Relaxed crystal structures

BaCO3 (Pmmn), relaxed in r2SCAN:
{"group": "Pmmn", "origin": 2, "cell": {"a": 5.19, "b": 5.538, "c": 4.628}, "sites": [["Ba", "2a", 0.25, 0.25, 0.1225], ["C", "2b", 0.25, 0.75, 0.4951], ["O", "2b", 0.25, 0.75, 0.216], ["O", "4e", 0.25, 0.5486, 0.6341]]}

BaCO3 (P63mc), relaxed in r2SCAN:
{"group": "P6_3mc", "cell": {"a": 5.316, "c": 6.187}, "sites": [["Ba", "2b", "1/3", "2/3", 0.5], ["C", "2a", 0, 0, 0.1636], ["O", "6c", 0.14, -0.14, 0.1611]]}

SrCO3 (P63mc), relaxed in r2SCAN:
{"group": "P6_3mc", "cell": {"a": 5.094, "c": 5.786}, "sites": [["Sr", "2b", "1/3", "2/3", 0.5], ["C", "2a", 0, 0, 0.162], ["O", "6c", 0.1457, -0.1457, 0.1588]]}

RaCO3 (Pmmn), relaxed in r2SCAN:
{"group": "Pmmn", "origin": 2, "cell": {"a": 5.31, "b": 5.708, "c": 4.717}, "sites": [["Ra", "2a", 0.25, 0.25, 0.1223], ["C", "2b", 0.25, 0.75, 0.4953], ["O", "2b", 0.25, 0.75, 0.2214], ["O", "4e", 0.25, 0.5545, 0.6323]]}

BaCO3 (P6322), relaxed in r2SCAN:
{"group": "P6_322", "cell": {"a": 5.406, "c": 6.718}, "sites": [["Ba", "2c", "1/3", "2/3", 0.25], ["C", "2a", 0, 0, 0], ["O", "6g", 0.2383, 0, 0]]}

RaCO3 (P63mc), relaxed in r2SCAN:
{"group": "P6_3mc", "cell": {"a": 5.43, "c": 6.422}, "sites": [["Ra", "2b", "1/3", "2/3", 0.5], ["C", "2a", 0, 0, 0.1682], ["O", "6c", 0.1371, -0.1371, 0.166]]}

BaCO3 (P63mc), relaxed in PBE:
{"group": "P6_3mc", "cell": {"a": 5.336, "c": 6.377}, "sites": [["Ba", "2b", "1/3", "2/3", 0.5], ["C", "2a", 0, 0, 0.171], ["O", "6c", 0.1404, -0.1404, 0.1683]]}
